Relaxed surfaces of Te3Sb2Bi2 (R-3m)

Miller indices refer to the conventional cell with roughly a = 4.4 Å, c = 42.8 Å. A slab's termination, or an adsorbate's site, needn't be the most stable one. Unless it was free, the lattice is the bulk crystal's, which may come from another functional.

A (1 2 -3 11) slab (16 Bi, 16 Sb and 24 Te atoms), relaxed in r2SCAN+D4 with the first 28 atoms held:
56
Lattice="11.5831 0 0 -4.1368 15.2395 0 0 0 28.2704" pbc="T T F"
Sb 1.655 2.06 11.636
Te 2.482 14.497 11.624
Bi 7.446 12.549 11.926
Te 0.827 10.298 12.117
Bi 5.792 8.048 12.309
Sb 4.137 3.298 12.599
Te -0.827 6.1 12.611
Sb 9.101 1.566 12.981
Te -1.655 14.003 12.969
Bi 3.309 12.054 13.271
Te 8.274 9.804 13.463
Bi 1.655 7.554 13.654
Sb 0 2.803 13.944
Te 6.619 5.605 13.956
Sb 4.964 1.072 14.326
Te 5.792 13.509 14.315
Bi -0.827 11.56 14.616
Te 4.137 9.31 14.808
Bi 9.101 7.06 14.999
Sb 7.446 2.309 15.29
Te 2.482 5.111 15.301
Sb 0.827 0.578 15.671
Te 1.655 13.015 15.66
Bi 6.619 11.066 15.962
Te 0 8.816 16.153
Bi 4.964 6.566 16.344
Sb 3.309 1.815 16.635
Te 9.928 4.617 16.646
Te 4.058 8.18 7.2
Te -0.085 7.727 8.391
Bi 6.343 9.508 8.42
Bi 2.377 8.833 9.452
Te -2.494 11.398 9.463
Te 7.424 7.172 9.825
Sb 9.926 2.082 10.086
Sb 0.256 4.164 10.378
Sb 5.745 1.969 10.632
Bi -1.638 8.766 10.641
Te 4.985 10.766 10.708
Bi -0.075 13.031 10.721
Te 3.289 6.591 11.239
Sb 7.942 3.642 11.364
Sb 8.606 0.233 16.907
Te -2.461 12.524 17.031
Bi 0.903 6.084 17.549
Sb 10.803 1.906 17.639
Te 7.426 8.348 17.562
Bi 2.466 10.348 17.629
Sb 0.572 14.95 17.892
Sb 6.621 1.793 18.184
Te 4.986 11.942 18.445
Te 3.322 7.717 18.807
Bi -1.55 10.281 18.818
Bi 6.068 9.607 19.85
Te 0.912 11.388 19.879
Te 8.352 10.935 21.07

A (1 2 -3 14) slab (32 Bi, 32 Sb and 48 Te atoms), relaxed in r2SCAN+D4 with the first 42 atoms held:
112
Lattice="15.791 0 0 0 23.1662 0 0 0 24.8455" pbc="T T F"
Sb 6.954 9.101 11.008
Te 2.405 10.756 10.991
Sb 6.954 20.684 11.008
Te 2.405 22.339 10.991
Te 13.97 0.827 11.125
Bi 0.437 5.792 11.126
Bi 11.712 7.446 11.123
Te 13.97 12.41 11.125
Bi 0.437 17.375 11.126
Bi 11.712 19.029 11.123
Sb 5.196 4.137 11.241
Sb 5.196 15.72 11.241
Te 9.745 2.482 11.258
Te 9.745 14.065 11.258
Sb 6.347 1.655 12.306
Te 1.798 3.309 12.289
Sb 6.347 13.238 12.306
Te 1.798 14.893 12.289
Bi 11.105 0 12.422
Te 13.363 4.964 12.423
Bi 15.622 9.928 12.424
Bi 11.105 11.583 12.422
Te 13.363 16.547 12.423
Bi 15.622 21.512 12.424
Sb 4.589 8.274 12.539
Sb 4.589 19.857 12.539
Te 9.138 6.619 12.556
Te 9.138 18.202 12.556
Sb 5.74 5.792 13.605
Te 1.191 7.446 13.587
Sb 5.74 17.375 13.605
Te 1.191 19.029 13.587
Bi 15.015 2.482 13.722
Bi 10.498 4.137 13.72
Te 12.757 9.101 13.721
Bi 15.015 14.065 13.722
Bi 10.498 15.72 13.72
Te 12.757 20.684 13.721
Sb 3.982 0.827 13.837
Sb 3.982 12.41 13.837
Te 8.531 10.756 13.855
Te 8.531 22.339 13.855
Te 0.105 0.072 7.236
Te 11.831 1.827 7.297
Te 11.757 13.397 7.33
Bi 2.693 4.924 7.458
Bi 2.934 16.587 7.459
Sb 6.635 3.266 7.617
Sb 6.749 14.894 7.557
Te 0.204 15.929 8.226
Te 0.01 4.307 8.275
Te 3.869 2.44 8.366
Te 4.02 14.062 8.374
Sb 8.012 1.001 8.541
Sb 8.044 12.57 8.513
Bi 1.438 20.974 8.545
Bi 13.156 22.72 8.568
Te 11.035 5.948 8.679
Bi 12.899 11.118 8.662
Te 11.078 17.542 8.659
Sb 6.145 7.45 8.804
Bi 1.845 9.046 8.772
Sb 6.088 18.967 8.826
Bi 1.041 1.743 9.738
Bi 12.154 3.459 9.681
Sb 7.447 5.068 9.743
Bi 12.164 15.067 9.718
Te 14.812 19.852 9.724
Te 14.917 8.358 9.78
Te 10.441 9.947 9.845
Bi 1.143 13.491 9.774
Sb 7.475 16.617 9.778
Te 3.379 18.318 9.814
Te 3.298 6.67 9.896
Sb 5.839 11.583 9.973
Te 10.465 21.521 9.95
Sb 5.796 23.154 9.985
Sb 5.097 9.928 14.872
Te 7.637 14.841 14.95
Sb 5.14 21.523 14.86
Te 0.471 23.157 14.895
Te 7.557 3.193 15.032
Te 0.495 11.564 15.001
Te 11.915 1.66 15.122
Sb 3.461 4.894 15.067
Bi 14.563 6.444 15.127
Bi 9.793 8.021 15.071
Te 11.81 13.153 15.066
Sb 3.489 16.444 15.103
Bi 9.895 19.768 15.108
Bi 14.573 18.053 15.165
Sb 4.848 2.544 16.02
Sb 4.791 14.062 16.042
Bi 9.091 12.466 16.074
Te 15.649 3.969 16.187
Bi 13.828 10.394 16.183
Te 15.692 15.563 16.166
Bi 9.497 0.538 16.301
Sb 2.892 8.941 16.332
Sb 2.924 20.511 16.305
Bi 13.571 21.957 16.278
Te 6.916 7.45 16.471
Te 7.067 19.071 16.48
Te 10.732 5.582 16.62
Te 10.926 17.205 16.571
Sb 4.301 18.245 17.229
Sb 4.187 6.618 17.289
Bi 8.002 4.925 17.386
Bi 8.243 16.587 17.387
Te 14.97 8.115 17.515
Te 14.896 19.685 17.548
Te 10.83 21.44 17.609

A (10-11) slab (8 Bi, 8 Sb and 12 Te atoms), relaxed in r2SCAN+D4 with the first 14 atoms held:
28
Lattice="4.378 0 0 -2.189 14.3607 0 0 0 30.1621" pbc="T T F"
Te 0 3.979 11.602
Bi 2.189 12.545 12.114
Sb 2.189 6.714 12.629
Te 2.189 0.334 13.193
Sb 0 8.314 13.756
Bi 0 2.483 14.272
Te 2.189 11.049 14.784
Te 2.189 4.313 15.379
Bi 0 12.879 15.891
Sb 0 7.048 16.406
Te 0 0.667 16.969
Sb 2.189 8.647 17.533
Bi 2.189 2.817 18.048
Te 0 11.383 18.56
Te 2.189 10.332 7.162
Bi 0 11.9 8.318
Sb 0 5.808 9.229
Te 2.189 14.345 9.45
Sb 2.189 7.592 9.919
Bi 2.189 1.907 10.517
Te 0 10.661 11.055
Te 0 4.7 19.107
Bi 2.189 13.454 19.645
Sb 2.189 7.769 20.243
Te 2.189 1.016 20.713
Sb 0 9.554 20.933
Bi 0 3.462 21.845
Te 2.189 5.03 23

A (13-44) slab (20 Bi, 20 Sb and 30 Te atoms), relaxed in r2SCAN+D4 with the first 32 atoms held:
70
Lattice="15.172 0 0 5.0532 14.9544 0 0 0 27.4055" pbc="T T F"
Te 13.301 8.323 11.416
Sb 7.869 0.545 11.508
Sb 8.566 7.359 11.711
Te 8.188 14.536 11.803
Bi 3.614 6.469 11.984
Te 18.962 13.459 12.133
Bi 14.085 5.494 12.282
Te 14.564 12.382 12.463
Sb 9.132 4.604 12.555
Te 4.398 3.641 12.85
Sb 9.829 11.418 12.758
Bi 4.877 10.528 13.03
Te 15.172 2.563 13.179
Bi 15.348 9.553 13.329
Te 10.774 1.486 13.509
Sb 10.396 8.663 13.601
Sb 6.04 0.523 13.804
Te 5.661 7.7 13.896
Bi 6.14 14.587 14.077
Te 16.435 6.622 14.226
Bi 16.612 13.612 14.375
Te 12.037 5.545 14.556
Sb 11.659 12.722 14.648
Sb 7.303 4.582 14.851
Te 6.925 11.759 14.943
Bi 2.35 3.692 15.123
Te 17.699 10.681 15.273
Bi 12.822 2.717 15.422
Te 13.301 9.604 15.602
Sb 7.869 1.827 15.694
Sb 8.566 8.641 15.897
Te 3.135 0.863 15.989
Te 13.459 7.108 7.177
Bi 14.123 4.464 8.215
Te 14.533 11.177 8.16
Te 15.15 1.223 8.982
Sb 9.507 10.292 8.976
Bi 15.182 8.502 9.064
Te 10.813 0.171 9.165
Sb 10.501 7.725 9.662
Te 16.268 5.319 10.041
Bi 6.258 13.253 10.034
Sb 10.738 14.374 9.994
Bi 16.37 12.4 10.076
Te 12.046 4.248 10.296
Sb 11.553 11.689 10.515
Te 7.1 10.44 10.598
Bi 2.036 2.374 10.829
Bi 12.826 1.309 10.974
Sb 6.937 3.289 11.112
Te 17.64 9.357 11.265
Te 19.021 14.783 16.141
Sb 9.498 5.897 16.293
Bi 3.609 7.876 16.431
Bi 14.4 6.811 16.576
Te 14.389 13.7 16.808
Sb 9.936 12.451 16.891
Te 4.389 4.938 17.109
Bi 5.119 11.74 17.329
Te 15.339 3.867 17.365
Sb 10.751 9.766 17.411
Bi 15.23 10.888 17.371
Sb 5.934 1.461 17.743
Te 5.623 9.015 18.241
Bi 1.253 0.684 18.341
Te 16.457 7.963 18.424
Sb 11.982 13.849 18.43
Bi 2.312 4.722 19.19
Te 6.956 12.963 19.246
Te 2.977 2.078 20.229

A (13-44) slab (20 Bi, 20 Sb and 30 Te atoms), relaxed in r2SCAN+D4 with the first 32 atoms held:
70
Lattice="15.172 0 0 5.0532 14.9544 0 0 0 27.4055" pbc="T T F"
Te 13.301 8.323 11.416
Sb 7.869 0.545 11.508
Sb 8.566 7.359 11.711
Te 8.188 14.536 11.803
Bi 3.614 6.469 11.984
Te 18.962 13.459 12.133
Bi 14.085 5.494 12.282
Te 14.564 12.382 12.463
Sb 9.132 4.604 12.555
Te 4.398 3.641 12.85
Sb 9.829 11.418 12.758
Bi 4.877 10.528 13.03
Te 15.172 2.563 13.179
Bi 15.348 9.553 13.329
Te 10.774 1.486 13.509
Sb 10.396 8.663 13.601
Sb 6.04 0.523 13.804
Te 5.661 7.7 13.896
Bi 6.14 14.587 14.077
Te 16.435 6.622 14.226
Bi 16.612 13.612 14.375
Te 12.037 5.545 14.556
Sb 11.659 12.722 14.648
Sb 7.303 4.582 14.851
Te 6.925 11.759 14.943
Bi 2.35 3.692 15.123
Te 17.699 10.681 15.273
Bi 12.822 2.717 15.422
Te 13.301 9.604 15.602
Sb 7.869 1.827 15.694
Sb 8.566 8.641 15.897
Te 3.135 0.863 15.989
Te 13.461 7.114 7.179
Bi 14.131 4.475 8.218
Te 14.541 11.179 8.156
Te 15.156 1.235 8.986
Sb 9.456 10.307 8.978
Bi 15.181 8.505 9.073
Te 10.806 0.178 9.174
Sb 10.43 7.728 9.606
Te 16.288 5.323 10.028
Bi 6.223 13.275 10.043
Sb 10.724 14.38 9.995
Bi 16.37 12.405 10.076
Te 12.045 4.259 10.294
Sb 11.528 11.688 10.497
Te 7.04 10.44 10.589
Bi 2.049 2.392 10.838
Bi 12.823 1.325 10.975
Sb 6.968 3.292 11.093
Te 17.641 9.361 11.264
Te 19.02 14.779 16.142
Sb 9.467 5.894 16.313
Bi 3.612 7.861 16.43
Bi 14.386 6.794 16.567
Te 14.449 13.7 16.817
Sb 9.96 12.452 16.908
Te 4.39 4.927 17.111
Bi 5.119 11.735 17.33
Te 15.319 3.863 17.377
Sb 10.764 9.76 17.411
Bi 15.266 10.865 17.363
Sb 6.005 1.457 17.799
Te 5.629 9.007 18.232
Bi 1.255 0.681 18.332
Te 16.451 7.951 18.42
Sb 12.032 13.833 18.428
Bi 2.305 4.711 19.187
Te 6.947 12.961 19.25
Te 2.974 2.072 20.226

A (1 0 -1 34) slab (18 Bi, 18 Sb and 27 Te atoms), relaxed in r2SCAN+D4 with the first 37 atoms held:
63
Lattice="4.378 0 0 0 45.2885 0 0 0 29.6006" pbc="T T F"
Bi 2.189 0.275 11.552
Te 0 20.099 12.02
Bi 0 14.758 12.061
Sb 2.189 29.325 12.315
Te 0 9.315 12.405
Sb 2.189 34.593 12.495
Bi 0 3.872 12.75
Te 0 43.819 12.79
Te 2.189 23.696 13.218
Bi 2.189 18.355 13.258
Sb 0 32.922 13.513
Te 2.189 12.912 13.603
Sb 0 38.191 13.692
Bi 2.189 7.47 13.947
Te 2.189 2.128 13.987
Te 0 27.294 14.416
Bi 0 21.952 14.456
Sb 2.189 36.52 14.711
Te 0 16.51 14.8
Sb 2.189 41.788 14.89
Bi 0 11.067 15.145
Te 0 5.725 15.185
Te 2.189 30.891 15.613
Bi 2.189 25.55 15.653
Sb 0 40.117 15.908
Te 2.189 20.107 15.998
Sb 0 0.097 16.088
Bi 2.189 14.664 16.342
Te 2.189 9.323 16.383
Te 0 34.489 16.811
Bi 0 29.147 16.851
Sb 2.189 43.714 17.106
Te 0 23.704 17.195
Sb 2.189 3.694 17.285
Bi 0 18.262 17.54
Te 0 12.92 17.58
Bi 2.189 32.744 18.048
Te 0 5.763 7.255
Te 2.189 9.425 8.352
Bi 2.189 4.066 8.685
Bi 0 7.663 9.52
Te 0 12.92 9.632
Te 0 2.204 10
Sb 2.189 27.33 10.281
Bi 2.189 11.172 10.836
Te 2.189 16.49 10.833
Te 2.189 5.777 11.108
Sb 0 30.98 11.309
Sb 0 25.879 11.48
Sb 0 2.027 18.307
Sb 0 7.02 18.393
Te 2.189 27.28 18.483
Te 2.189 16.508 18.764
Bi 2.189 21.843 18.762
Sb 2.189 10.581 19.278
Sb 2.189 5.482 19.537
Te 0 30.816 19.6
Te 0 20.093 19.973
Bi 0 25.379 20.066
Sb 0 9.08 20.387
Bi 2.189 28.995 20.942
Te 2.189 23.613 21.233
Te 0 27.271 22.338

A (1 1 -2 15) slab (12 Bi, 12 Sb and 18 Te atoms), relaxed in r2SCAN+D4:
42
Lattice="7.5829 0 0 -1.2638 18.0118 0 0 0 24.259" pbc="T T F"
Te 0.845 1.914 7.199
Bi 1.412 9.186 7.406
Te 2.299 6.396 7.629
Te 3.882 10.432 8.128
Bi 3.399 2.876 8.223
Sb 0.835 16.403 8.189
Te 4.69 0.262 8.634
Sb 2.454 14.075 8.585
Bi 5.022 7.809 8.921
Sb 4.97 15.193 9.553
Te 6.137 4.778 9.681
Bi 7.267 1.798 9.817
Te -0.024 9.105 10.011
Sb 6.253 12.652 10.07
Bi 1.209 6.292 10.398
Te 0.03 17.208 10.762
Te 2.415 3.315 10.979
Sb 1.207 13.646 11.118
Sb 2.554 11.13 11.609
Bi 3.904 0.434 11.787
Te 3.711 7.735 11.803
Bi 4.943 4.996 12.472
Te 3.872 15.707 12.456
Sb 5.029 12.312 12.65
Sb 6.376 9.796 13.141
Te 6.432 2.114 13.28
Te -0.03 6.233 13.497
Bi 6.374 17.15 13.861
Sb 1.33 10.789 14.189
Te 0.024 14.337 14.248
Bi 1.58 3.632 14.442
Te 2.709 0.651 14.578
Sb 2.613 8.248 14.706
Bi 2.561 15.632 15.338
Te 4.157 5.168 15.625
Sb 5.129 9.367 15.674
Bi 5.448 2.554 16.036
Sb 6.748 7.039 16.07
Te 3.701 13.01 16.131
Te 5.284 17.046 16.63
Bi 6.171 14.256 16.853
Te 0.419 3.516 17.06

A (1 0 -1 16) slab (10 Bi, 10 Sb and 15 Te atoms), relaxed in r2SCAN+D4 with the first 15 atoms held:
35
Lattice="4.378 0 0 0 24.7695 0 0 0 26.4569" pbc="T T F"
Te 2.189 9.293 11.039
Te 0 16.63 11.609
Sb 2.189 24.173 11.889
Bi 0 7.08 11.979
Bi 2.189 14.602 12.288
Sb 0 22.278 12.378
Te 2.189 5.052 12.658
Te 0 12.389 13.228
Te 2.189 19.725 13.799
Sb 0 2.499 14.078
Bi 2.189 10.175 14.169
Bi 0 17.697 14.478
Sb 2.189 0.604 14.568
Te 0 8.147 14.848
Te 2.189 15.484 15.418
Te 0 10.376 7.317
Bi 2.189 8.304 8.114
Te 0 6.219 8.994
Te 2.189 13.59 9.443
Sb 0 20.887 9.893
Bi 2.189 3.762 9.962
Bi 0 11.547 10.018
Te 0 1.817 10.411
Sb 2.189 19.199 10.685
Te 0 22.892 15.824
Sb 2.189 5.354 16.122
Bi 0 13.199 16.404
Bi 2.189 21.047 16.559
Sb 0 3.54 16.764
Te 2.189 11.229 17.101
Te 0 18.692 17.471
Sb 0 8.522 17.903
Bi 2.189 16.504 18.231
Sb 2.189 6.758 18.612
Te 0 14.515 19.115

A (1 0 -1 16) slab (10 Bi, 10 Sb and 15 Te atoms), relaxed in r2SCAN+D4 with the first 15 atoms held:
35
Lattice="4.378 0 0 0 24.7695 0 0 0 26.4569" pbc="T T F"
Te 2.189 9.293 11.039
Te 0 16.63 11.609
Sb 2.189 24.173 11.889
Bi 0 7.08 11.979
Bi 2.189 14.602 12.288
Sb 0 22.278 12.378
Te 2.189 5.052 12.658
Te 0 12.389 13.228
Te 2.189 19.725 13.799
Sb 0 2.499 14.078
Bi 2.189 10.175 14.169
Bi 0 17.697 14.478
Sb 2.189 0.604 14.568
Te 0 8.147 14.848
Te 2.189 15.484 15.418
Te 0 10.377 7.316
Bi 2.189 8.303 8.127
Te 0 6.214 8.98
Te 2.189 13.594 9.442
Sb 0 20.921 9.88
Bi 2.189 3.76 9.961
Bi 0 11.552 10.014
Te 0 1.815 10.392
Sb 2.189 19.218 10.636
Te 0 22.9 15.918
Sb 2.189 5.331 16.134
Bi 0 13.203 16.412
Bi 2.189 21.037 16.574
Sb 0 3.517 16.771
Te 2.189 11.222 17.094
Te 0 18.668 17.491
Sb 0 8.509 17.924
Bi 2.189 16.494 18.227
Sb 2.189 6.741 18.619
Te 0 14.489 19.12

A (12-38) slab (16 Bi, 16 Sb and 24 Te atoms), relaxed in r2SCAN+D4 with the first 26 atoms held:
56
Lattice="11.5831 0 0 3.3095 14.8066 0 0 0 27.9441" pbc="T T F"
Bi 11.583 14.071 11.5
Sb 12.41 5.289 11.627
Te 4.964 11.848 11.895
Sb 5.792 3.6 12.164
Bi 9.928 9.624 12.29
Te 10.756 0.808 12.407
Te 3.309 7.711 12.768
Bi 7.446 13.701 12.885
Sb 8.274 4.92 13.011
Te 12.41 11.478 13.28
Sb 1.655 3.23 13.549
Bi 5.792 9.255 13.675
Te 6.619 0.438 13.792
Te 10.756 7.341 14.152
Bi 3.309 13.331 14.269
Sb 4.137 4.55 14.396
Te 8.274 11.108 14.664
Sb 9.101 2.86 14.933
Bi 13.238 8.885 15.059
Te 2.482 0.068 15.176
Te 6.619 6.971 15.537
Bi 10.756 12.962 15.654
Sb 11.583 4.18 15.78
Te 4.137 10.738 16.049
Sb 4.964 2.49 16.318
Bi 9.101 8.515 16.444
Te 8.205 9.293 7.186
Bi 10.488 10.742 8.261
Te 4.05 8.931 8.426
Te 13.254 12.704 9.162
Bi 6.515 10.149 9.367
Sb 2.599 3.992 9.806
Te 11.557 8.536 9.876
Bi 4.114 14.439 10.235
Te 9.142 12.176 10.429
Bi 2.494 10.186 10.565
Sb 4.669 5.736 10.679
Te 3.22 1.361 10.987
Sb 10.012 3.789 11.026
Te 7.437 8.082 11.36
Te 13.235 14.657 16.569
Te 2.535 6.428 17.044
Sb 7.459 3.814 17.093
Bi 6.595 12.446 17.324
Te 11.584 10.41 17.503
Sb 1.09 2.261 17.657
Bi 5.013 8.133 17.675
Te 9.119 14.074 18.047
Sb 3.377 3.916 18.25
Bi 14.154 12.547 18.552
Sb 8.788 1.97 18.788
Sb 10.697 3.965 18.836
Te 7.461 9.915 18.751
Te 5.05 13.741 19.472
Bi 10.182 11.849 19.64
Te 12.49 13.276 20.777

A (1 0 -1 16) slab (20 Bi, 20 Sb and 30 Te atoms), relaxed in r2SCAN+D4:
70
Lattice="4.378 0 0 0 49.539 0 0 0 25.4083" pbc="T T F"
Te 0 49.18 7.028
Te 2.189 7.215 7.864
Te 2.189 31.846 8.007
Bi 2.189 46.9 8.066
Sb 0 14.974 8.426
Bi 2.189 22.506 8.385
Te 0 20.54 8.54
Bi 0 5.189 8.622
Sb 0 39.695 8.702
Te 0 44.929 8.656
Bi 0 29.858 8.78
Sb 2.189 13.209 9.184
Te 2.189 2.994 9.489
Sb 2.189 37.927 9.477
Te 2.189 27.597 9.568
Bi 0 0.497 9.705
Te 0 10.449 9.936
Te 0 35.098 9.965
Bi 0 25.323 10.118
Sb 2.189 18.207 10.274
Sb 2.189 42.876 10.415
Bi 2.189 8.472 10.578
Bi 2.189 33.179 10.703
Te 2.189 48.149 10.752
Sb 0 16.39 10.885
Te 2.189 23.46 11.121
Sb 0 41.1 11.166
Te 0 6.15 11.489
Te 0 30.798 11.637
Te 2.189 13.762 12.065
Te 2.189 38.424 12.293
Sb 0 45.78 12.343
Bi 2.189 3.882 12.395
Sb 0 21.036 12.432
Bi 2.189 28.54 12.546
Bi 0 11.706 12.862
Sb 2.189 19.21 12.976
Bi 0 36.364 13.013
Te 0 1.822 13.115
Sb 2.189 44.005 13.065
Te 0 26.484 13.344
Te 2.189 9.448 13.771
Te 2.189 34.096 13.92
Sb 2.189 48.685 14.242
Te 0 16.786 14.287
Sb 2.189 23.856 14.523
Bi 0 7.067 14.705
Te 0 41.636 14.656
Bi 0 31.774 14.83
Sb 0 46.909 14.993
Sb 0 22.039 15.134
Bi 2.189 14.923 15.291
Te 2.189 5.147 15.443
Te 2.189 29.797 15.473
Bi 2.189 39.749 15.703
Te 0 12.648 15.84
Sb 0 2.319 15.931
Te 0 37.252 15.92
Sb 0 27.036 16.224
Bi 2.189 10.388 16.628
Sb 2.189 0.551 16.707
Bi 2.189 35.056 16.787
Te 2.189 44.855 16.752
Te 2.189 19.706 16.868
Bi 0 17.74 17.023
Sb 2.189 25.271 16.982
Bi 0 42.885 17.342
Te 0 8.4 17.401
Te 0 33.031 17.544
Te 2.189 40.604 18.38

A (10-12) slab (18 Bi, 18 Sb and 27 Te atoms), relaxed in r2SCAN+D4 with the first 29 atoms held:
63
Lattice="4.378 0 0 0 43.5798 0 0 0 28.0821" pbc="T T F"
Te 0 0 11.552
Sb 2.189 35.581 11.682
Bi 0 27.038 11.908
Te 2.189 18.46 12.14
Te 0 10.813 12.208
Bi 2.189 2.235 12.44
Sb 0 37.272 12.667
Te 2.189 29.273 12.796
Sb 0 21.274 12.926
Bi 2.189 12.732 13.153
Te 0 4.154 13.385
Te 2.189 40.086 13.453
Bi 0 31.508 13.685
Sb 2.189 22.965 13.911
Te 0 14.966 14.041
Sb 2.189 6.968 14.171
Bi 0 42.005 14.397
Te 2.189 33.427 14.629
Te 0 25.779 14.697
Bi 2.189 17.201 14.93
Sb 0 8.659 15.156
Te 2.189 0.66 15.286
Sb 0 36.241 15.416
Bi 2.189 27.698 15.642
Te 2.189 11.472 15.942
Te 0 19.12 15.874
Bi 0 2.895 16.174
Sb 2.189 37.932 16.4
Te 0 29.933 16.53
Te 0 24.303 7.211
Bi 2.189 25.989 8.206
Te 2.189 10.109 8.378
Te 0 28.459 9.257
Bi 0 11.778 9.374
Sb 2.189 20.051 9.694
Te 0 39.353 9.689
Bi 2.189 30.663 10.043
Sb 0 21.942 10.162
Te 2.189 14.259 10.499
Bi 2.189 41.081 10.629
Sb 0 5.75 10.934
Te 0 32.672 10.878
Te 2.189 25.038 11.045
Bi 0 16.383 11.212
Sb 2.189 7.633 11.402
Sb 2.189 22.318 16.692
Bi 0 13.554 16.878
Te 2.189 4.874 17.077
Sb 0 24.186 17.175
Bi 2.189 32.338 17.415
Te 0 40.731 17.408
Te 2.189 15.672 17.585
Sb 0 7.999 17.919
Bi 2.189 42.865 18.149
Te 0 34.197 18.22
Sb 2.189 9.886 18.384
Bi 0 18.158 18.708
Te 0 1.438 18.841
Sb 2.189 37.237 19.147
Te 2.189 19.832 19.693
Sb 0 39.076 19.756
Bi 2.189 3.932 19.92
Te 0 5.592 20.936

A (20-25) slab (12 Bi, 12 Sb and 18 Te atoms), relaxed in r2SCAN+D4 with the first 18 atoms held:
42
Lattice="4.378 0 0 -2.189 29.2996 0 0 0 27.0251" pbc="T T F"
Sb 0 6.255 11.205
Bi 0 16.511 11.529
Bi 0 27.029 11.794
Sb 2.189 7.986 12.117
Te 2.189 18.469 12.391
Te 0 0 12.587
Te 0 10.831 12.783
Sb 0 21.313 13.057
Bi 2.189 2.271 13.38
Bi 2.189 12.788 13.645
Sb 2.189 23.045 13.969
Te 0 4.228 14.242
Te 0 15.059 14.438
Te 0 25.889 14.634
Sb 2.189 7.073 14.908
Bi 2.189 17.329 15.231
Bi 2.189 27.847 15.496
Sb 0 8.804 15.82
Te 0 24.127 7.161
Sb 2.189 5.002 7.865
Bi 2.189 25.835 8.095
Sb 0 6.859 8.44
Te 0 28.37 9.073
Te 2.189 9.962 9.197
Bi 0 1.256 9.675
Sb 2.189 19.955 9.854
Bi 0 11.822 9.96
Te 2.189 3.441 10.253
Sb 0 21.846 10.252
Te 2.189 14.297 10.84
Te 2.189 25.014 10.974
Te 2.189 0.83 16.017
Te 0 19.365 16.012
Te 2.189 11.739 16.518
Sb 2.189 22.477 16.759
Bi 0 3.344 17.102
Sb 0 24.386 17.146
Bi 0 13.782 17.242
Te 2.189 16.027 17.94
Te 2.189 5.077 18.007
Bi 0 18.533 18.888
Te 2.189 20.261 19.813

A (21-31) slab (16 Bi, 16 Sb and 24 Te atoms), relaxed in r2SCAN+D4 with the first 22 atoms held:
56
Lattice="11.5831 0 0 2.4821 14.313 0 0 0 26.9607" pbc="T T F"
Bi 10.756 12.396 11.331
Sb 10.756 6.545 11.527
Te 10.756 0.143 11.741
Sb 1.655 8.054 11.954
Bi 1.655 2.204 12.15
Te 4.137 10.703 12.344
Te 4.137 3.945 12.569
Bi 6.619 12.443 12.764
Sb 6.619 6.593 12.959
Te 6.619 0.191 13.173
Sb 9.101 8.102 13.387
Bi 9.101 2.252 13.582
Te 11.583 10.751 13.776
Te 11.583 3.992 14.002
Bi 2.482 12.491 14.196
Sb 2.482 6.641 14.391
Te 2.482 0.239 14.605
Sb 4.964 8.15 14.819
Bi 4.964 2.3 15.014
Te 7.446 10.799 15.208
Te 7.446 4.04 15.434
Bi 9.928 12.539 15.628
Sb 11.609 6.042 7.746
Sb 2.131 7.977 8.04
Te 4.945 10.523 7.999
Bi 7.263 12.251 8.622
Sb 7.36 6.057 8.945
Te 9.997 14.246 8.995
Sb 9.7 7.676 9.122
Bi 9.868 2.234 9.318
Te 12.372 10.298 9.328
Te 0.808 3.835 9.503
Bi 3.191 11.963 9.796
Te 5.774 14.261 10.126
Sb 3.298 6.471 10.173
Sb 5.816 7.91 10.492
Bi 5.835 1.776 10.665
Te 8.26 10.655 10.926
Te 8.2 3.913 11.035
Sb 10.075 6.829 15.745
Sb 12.389 8.547 15.865
Te 9.986 0.195 16.112
Bi 0.817 2.382 16.717
Te 3.383 10.974 16.847
Te 3.352 4.125 16.933
Sb 6.129 6.639 16.944
Sb 8.224 8.488 17.18
Bi 5.67 12.972 17.198
Te 5.834 0.517 17.618
Bi 8.418 2.717 17.988
Te 10.659 11.088 18.049
Te 10.877 4.231 18.4
Bi 13.139 12.617 18.401
Te 1.677 0.487 18.953
Bi 4.424 2.534 19.178
Te 6.784 4.188 19.832

A (12-32) slab (16 Bi, 16 Sb and 24 Te atoms), relaxed in r2SCAN+D4 with the first 22 atoms held:
56
Lattice="11.5831 0 0 -4.9642 14.3369 0 0 0 26.8781" pbc="T T F"
Te 1.655 13.955 11.294
Te 4.137 10.16 11.52
Sb 6.619 6.009 11.721
Bi 9.101 1.628 11.907
Bi 6.619 11.85 12.111
Sb -2.482 7.468 12.297
Te 0 3.317 12.499
Te -2.482 13.859 12.724
Te 0 10.065 12.949
Sb 2.482 5.914 13.151
Bi 4.964 1.532 13.337
Bi 2.482 11.754 13.541
Sb 4.964 7.373 13.727
Te 7.446 3.222 13.929
Te 4.964 13.764 14.154
Te 7.446 9.969 14.379
Sb -1.655 5.818 14.581
Bi 0.827 1.437 14.767
Bi -1.655 11.659 14.971
Sb 0.827 7.277 15.157
Te 3.309 3.126 15.359
Te 0.827 13.668 15.584
Te 5.049 9.53 7.758
Bi 7.404 12.042 8.086
Te -1.816 13.955 8.363
Te 0.714 10.206 8.586
Sb 3.199 5.77 9.042
Sb 5.781 7.021 9.112
Bi 3.28 11.489 9.051
Bi 5.885 1.867 9.153
Te 8.368 3.246 9.57
Te 5.744 13.868 9.614
Te -3.245 10.181 10.136
Bi 1.643 1.371 10.362
Bi -0.726 11.898 10.488
Sb -0.813 5.867 10.564
Te 4.001 3.472 10.807
Sb 1.595 7.37 10.874
Sb 5.759 5.802 16.017
Te 3.419 9.775 15.967
Bi 8.159 1.329 16.481
Sb 8.275 7.189 16.516
Bi 5.726 11.997 16.501
Te -0.865 3.152 16.865
Te -3.353 13.709 17.254
Sb 1.835 5.842 17.414
Te -0.814 9.679 17.362
Bi 4.203 1.556 17.749
Sb 4.18 7.48 17.771
Bi 1.653 11.275 17.77
Te 6.663 2.958 18.405
Sb 9.425 5.554 18.536
Te 4.114 13.545 18.485
Bi 0.193 1.253 18.966
Sb -0.019 7.366 19.005
Te 2.528 2.905 19.687
